Relaxed point defects in C5Zr4Al2 (P-3m1)

Each is one defect in a periodic cell, named by the atoms that it adds and removes. Nearby atoms may have rearranged, and its site needn't be the most stable one. Unless it was free, the lattice is the bulk crystal's, which may come from another functional.

O in place of one C atom (Al18C44OZr36), relaxed in r2SCAN:
99
Lattice="-10.1338 0 0 5.0669 -8.7761 0 0 0 13.9908" pbc="T T T"
O -5.064 -8.774 0.005
C -1.704 -8.774 0.002
C 1.708 -8.774 0.002
C -6.746 -5.864 0
C -3.383 -5.865 0.002
C -8.451 -2.91 0
C -5.065 -2.924 0.002
C -1.677 -2.91 0.002
Zr -1.696 -6.83 1.302
Zr 1.701 -6.83 1.303
Zr -6.746 -3.895 1.317
Zr -3.382 -3.894 1.315
Zr 0.003 -3.888 1.303
Zr -5.064 -0.982 1.315
Zr -5.066 -6.776 1.356
Zr -8.401 -0.999 1.356
Zr -1.729 -0.998 1.357
C -3.385 -7.805 2.723
C 3.392 -7.805 2.721
C -5.065 -4.888 2.712
C 1.693 -4.873 2.75
C -6.766 -1.942 2.712
C -3.364 -1.942 2.712
C 0.003 -1.936 2.721
C 0.002 -7.802 2.752
C -1.689 -4.874 2.752
Zr -1.683 -8.772 3.914
Zr 1.689 -8.771 3.916
Zr -3.371 -5.848 3.914
Zr 0.003 -5.849 3.894
Zr 3.374 -5.849 3.916
Zr -5.064 -2.924 3.916
Zr -1.684 -2.928 3.916
Zr 1.689 -2.93 3.916
Zr -10.133 0.001 3.911
C -5.064 -6.821 5.693
C -1.686 -6.824 5.69
C 1.691 -6.824 5.691
C -6.755 -3.9 5.692
C -3.374 -3.901 5.692
C 0.003 -3.9 5.691
C -8.439 -0.975 5.693
C -5.065 -0.972 5.692
C -1.689 -0.975 5.693
Al -3.375 -7.799 6.134
Al 0.003 -7.8 6.133
Al 3.38 -7.799 6.135
Al -5.064 -4.868 6.132
Al -1.687 -4.874 6.133
Al 1.693 -4.873 6.133
Al -6.748 -1.952 6.132
Al -3.381 -1.952 6.132
Al 0.003 -1.95 6.135
Al -5.064 -6.824 7.858
Al -1.682 -6.822 7.86
Al 1.686 -6.821 7.861
Al -6.754 -3.9 7.861
Al -3.374 -3.9 7.86
Al 0.003 -3.905 7.861
Al -8.442 -0.974 7.858
Al -5.065 -0.972 7.86
Al -1.687 -0.974 7.858
C -3.372 -7.798 8.299
C 0.002 -7.8 8.299
C 3.377 -7.797 8.299
C -5.064 -4.873 8.301
C -1.687 -4.874 8.299
C 1.693 -4.873 8.298
C 0.003 -1.953 8.299
C -6.752 -1.949 8.301
C -3.377 -1.95 8.301
Zr -6.746 -5.847 10.078
Zr -3.382 -5.845 10.078
Zr 0.002 -5.85 10.083
Zr -8.436 -2.919 10.078
Zr -5.063 -2.923 10.097
Zr -1.694 -2.919 10.077
Zr -10.133 0.001 10.079
Zr -6.752 -0.006 10.078
Zr -3.375 -0.008 10.077
C -6.756 -3.901 11.24
C -3.373 -3.901 11.243
C -5.065 -0.971 11.243
C -5.064 -6.835 11.276
C -1.696 -6.83 11.277
C 1.701 -6.83 11.276
C 0.003 -3.889 11.276
C -8.451 -0.968 11.276
C -1.677 -0.968 11.278
Zr -3.337 -7.777 12.632
Zr 3.342 -7.779 12.633
Zr 0.001 -1.992 12.633
Zr 0.003 -7.794 12.679
Zr -5.064 -4.884 12.689
Zr -1.681 -4.877 12.679
Zr 1.687 -4.877 12.681
Zr -6.762 -1.943 12.689
Zr -3.366 -1.943 12.688
C 0.002 -5.849 13.989
